Relaxed structures from a DFT study of a free-standing (110) film of 8 cation layers cut from monoclinic (P21/c) ZrO2; with 4 H2O taken up on each face per 39 Å² cell

They can include metastable forms, forms that only their symmetry keeps from distorting, and reference structures, such as a clean host or a free molecule. Many lattices were held, and may come from another functional. Learned potentials proposed many of the starting structures, and made any amorphous part.

A film (16 H, 40 O and 16 Zr atoms), relaxed in r2SCAN+rVV10:
72
Lattice="5.2913 0 0 -0.8144 7.2829 0 0 0 31.7" pbc="T T F"
O 1.81 1.688 7.001
H 4.228 0.34 7.068
H 1.357 2.544 7.128
H 0.395 4.686 7.093
H 1.125 1.031 7.237
H 3.585 5.532 7.688
O 4.016 7.195 7.688
H 2.395 4.431 7.83
O 3.402 4.56 7.84
O 0.817 4.31 7.873
H 2.683 1.934 8.368
H 1.526 6.06 8.682
O 3.225 2.123 9.193
O 1.813 6.653 9.395
O 0.489 2.004 9.517
Zr 4.709 3.793 9.481
Zr 4.599 0.342 9.735
O 4.569 5.788 10.08
O 1.164 4.134 10.671
Zr 1.956 2.25 11.029
O 3.779 3.378 11.332
Zr 1.075 6.075 11.303
O 0.687 0.536 11.53
O 3.329 0.496 11.477
O 2.386 5.611 12.909
O 1.901 2.731 13.033
O -0.262 5.522 12.966
Zr 4.613 0.041 13.173
Zr 3.729 3.851 13.336
O 4.554 2.013 13.731
O 1.129 0.312 14.342
Zr 1.151 5.742 14.707
Zr 1.087 2.295 14.892
O 2.964 6.897 15.013
O -0.144 4.076 15.098
O 2.506 4.011 15.151
O 2.379 1.843 16.552
O 5.028 1.778 16.604
O 1.107 6.239 16.688
Zr 3.798 3.558 16.811
Zr 3.734 0.111 16.995
O 3.755 5.541 17.36
O 0.332 3.841 17.97
Zr 1.156 2.004 18.367
Zr 0.272 5.813 18.529
O 5.147 0.332 18.736
O 2.985 3.122 18.669
O 2.499 0.241 18.793
O 4.199 5.315 20.172
O 1.557 5.355 20.224
O 1.106 2.474 20.37
Zr 2.996 7.059 20.398
Zr 2.929 3.602 20.674
O 3.721 1.716 21.031
O 0.318 0.062 21.62
Zr 0.286 5.508 21.966
Zr 0.177 2.057 22.22
O 4.396 3.846 22.185
O 2.261 6.477 22.306
O 1.66 3.726 22.509
H 2.548 7.07 23.019
H 2.201 3.913 23.335
O 4.07 1.538 23.829
O 1.485 1.288 23.859
H 2.491 1.417 23.87
H 1.301 0.316 24.011
O 0.055 5.937 24.013
H 3.759 4.812 24.462
H 4.493 1.161 24.608
H 3.528 3.299 24.571
H 0.656 5.507 24.634
O 3.075 4.155 24.699

A film (16 H, 40 O and 16 Zr atoms), relaxed in r2SCAN+rVV10:
72
Lattice="5.2913 0 0 -0.8144 7.2829 0 0 0 32.6" pbc="T T F"
O 1.803 1.659 6.999
H 4.224 0.309 7.064
H 1.35 2.515 7.127
H 0.388 4.658 7.089
H 1.119 1.002 7.236
H 3.578 5.503 7.688
O 4.011 7.164 7.686
H 2.387 4.402 7.829
O 3.394 4.531 7.84
O 0.809 4.282 7.869
H 2.678 1.904 8.363
H 1.517 6.033 8.678
O 3.22 2.092 9.189
O 1.805 6.626 9.391
O 0.484 1.973 9.512
Zr 4.703 3.762 9.476
Zr 4.594 0.311 9.732
O 4.562 5.757 10.077
O 1.159 4.103 10.667
Zr 1.951 2.217 11.023
O 3.774 3.345 11.328
Zr 1.069 6.044 11.299
O 0.682 0.505 11.525
O 3.323 0.465 11.474
O 2.381 5.578 12.905
O 1.895 2.698 13.029
O -0.267 5.489 12.961
Zr 4.609 0.007 13.168
Zr 3.724 3.815 13.33
O 4.549 1.979 13.729
O 1.126 0.279 14.338
Zr 1.146 5.709 14.701
Zr 1.083 2.263 14.889
O 2.961 6.863 15.009
O -0.148 4.043 15.094
O 2.502 3.977 15.147
O 2.375 1.81 16.55
O 5.025 1.746 16.599
O 1.104 6.206 16.684
Zr 3.794 3.525 16.807
Zr 3.733 0.079 16.99
O 3.752 5.508 17.36
O 0.331 3.808 17.964
Zr 1.153 1.972 18.369
Zr 0.274 5.78 18.523
O 5.148 0.297 18.728
O 2.985 3.087 18.666
O 2.499 0.211 18.789
O 1.562 5.321 20.214
O 4.205 5.275 20.174
O 1.102 2.456 20.371
Zr 2.998 7.026 20.394
Zr 2.94 3.569 20.669
O 3.729 1.692 21.019
O 0.33 0.036 21.583
Zr 0.289 5.483 21.953
Zr 0.168 2.023 22.223
O 4.396 3.828 22.22
O 2.247 6.464 22.295
O 1.682 3.682 22.498
H 2.565 7.066 23
H 2.206 3.899 23.3
O 4.05 1.337 23.737
H 2.5 1.397 23.838
O 1.482 1.294 23.875
H 1.302 0.324 24.032
O 0.201 5.913 24.023
H 4.658 5.624 24.423
H 4.44 1.159 24.597
H 1.702 5.307 24.692
O 2.586 4.883 24.844
H 2.462 4.304 25.601

A film (16 H, 40 O and 16 Zr atoms), relaxed in r2SCAN+rVV10:
72
Lattice="5.2913 0 0 -0.8144 7.2829 0 0 0 33.5" pbc="T T F"
H 2.418 1.512 6.993
O 2.293 0.93 7.747
H 3.178 0.509 7.902
H 0.441 4.66 8.001
H 0.223 0.194 8.172
H 3.579 5.495 8.563
O 3.866 7.188 8.573
O 3.4 4.525 8.719
H 2.382 4.421 8.758
O 0.831 4.48 8.861
H 2.672 1.919 9.297
H 1.502 6.034 9.598
O 3.197 2.136 10.098
O 1.82 6.636 10.303
O 0.484 1.99 10.377
Zr 4.713 3.795 10.373
Zr 4.592 0.335 10.643
O 4.551 5.781 11.013
O 1.151 4.125 11.579
Zr 1.94 2.249 11.929
O 3.778 3.361 12.226
Zr 1.069 6.075 12.204
O 0.676 0.542 12.424
O 3.318 0.496 12.383
O 2.382 5.605 13.807
O 1.896 2.729 13.932
O -0.267 5.519 13.869
Zr 4.607 0.036 14.073
Zr 3.727 3.844 14.228
O 4.549 2.008 14.634
O 1.129 0.309 15.237
Zr 1.148 5.737 15.605
Zr 1.086 2.29 15.793
O 2.962 6.892 15.913
O 2.505 4.006 16.048
O -0.145 4.071 15.997
O 2.377 1.839 17.452
O 5.027 1.774 17.503
O 1.106 6.235 17.587
Zr 3.796 3.554 17.706
Zr 3.734 0.107 17.895
O 3.754 5.536 18.262
O 0.333 3.836 18.865
Zr 1.155 2.001 19.271
Zr 0.276 5.808 19.426
O 5.15 0.325 19.631
O 2.987 3.115 19.568
O 2.501 0.239 19.693
O 1.565 5.347 21.116
O 4.207 5.301 21.076
O 1.105 2.483 21.274
Zr 3 7.052 21.296
Zr 2.943 3.595 21.571
O 3.731 1.718 21.921
O 0.333 0.062 22.486
Zr 0.291 5.508 22.856
Zr 0.17 2.048 23.127
O 4.399 3.853 23.123
O 2.249 6.489 23.197
O 1.686 3.708 23.402
H 2.567 7.091 23.902
H 2.211 3.925 24.202
O 4.052 1.363 24.639
H 2.501 1.422 24.741
O 1.484 1.318 24.78
H 1.305 0.347 24.936
O 0.204 5.939 24.926
H -0.63 5.65 25.327
H 4.442 1.184 25.499
H 1.707 5.337 25.597
O 2.593 4.918 25.752
H 2.469 4.336 26.507
